Relaxed crystal structures

MnV(BO3)2 (P-1), relaxed in r2SCAN+U:
{"group": "P-1", "cell": {"a": 4.645, "b": 4.668, "c": 5.618, "alpha": 65.55, "beta": 66.15, "gamma": 60.7}, "sites": [["Mn", "1a", 0, 0, 0], ["V", "1h", 0.5, 0.5, 0.5], ["B", "2i", 0.2438, 0.2388, 0.2717], ["O", "2i", 0.0605, 0.7331, 0.7334], ["O", "2i", 0.2771, 0.5188, 0.2711], ["O", "2i", 0.4745, 0.0623, 0.7336]]}

MnTc(BO3)2 (R-3), relaxed in r2SCAN+U:
{"group": "R-3", "cell": {"a": 4.737, "c": 15.069}, "sites": [["B", "6c", 0, 0, 0.2443], ["Mn", "3a", 0, 0, 0], ["Tc", "3b", 0, 0, 0.5], ["O", "18f", 0.2813, -0.0176, 0.2456]]}

BiMnO3 (R-3), relaxed in r2SCAN+U:
{"group": "R-3", "cell": {"a": 5.692, "c": 13.24}, "sites": [["Bi", "6c", 0, 0, 0.2262], ["Mn", "3a", 0, 0, 0], ["Mn", "3b", 0, 0, 0.5], ["O", "18f", -0.0377, 0.4038, 0.2425]]}

BiMnO3 (R-3), relaxed in HSE06:
{"group": "R-3", "cell": {"a": 5.711, "c": 13.125}, "sites": [["Bi", "6c", 0, 0, 0.2248], ["Mn", "3a", 0, 0, 0], ["Mn", "3b", 0, 0, 0.5], ["O", "18f", -0.0439, 0.3987, 0.2429]]}
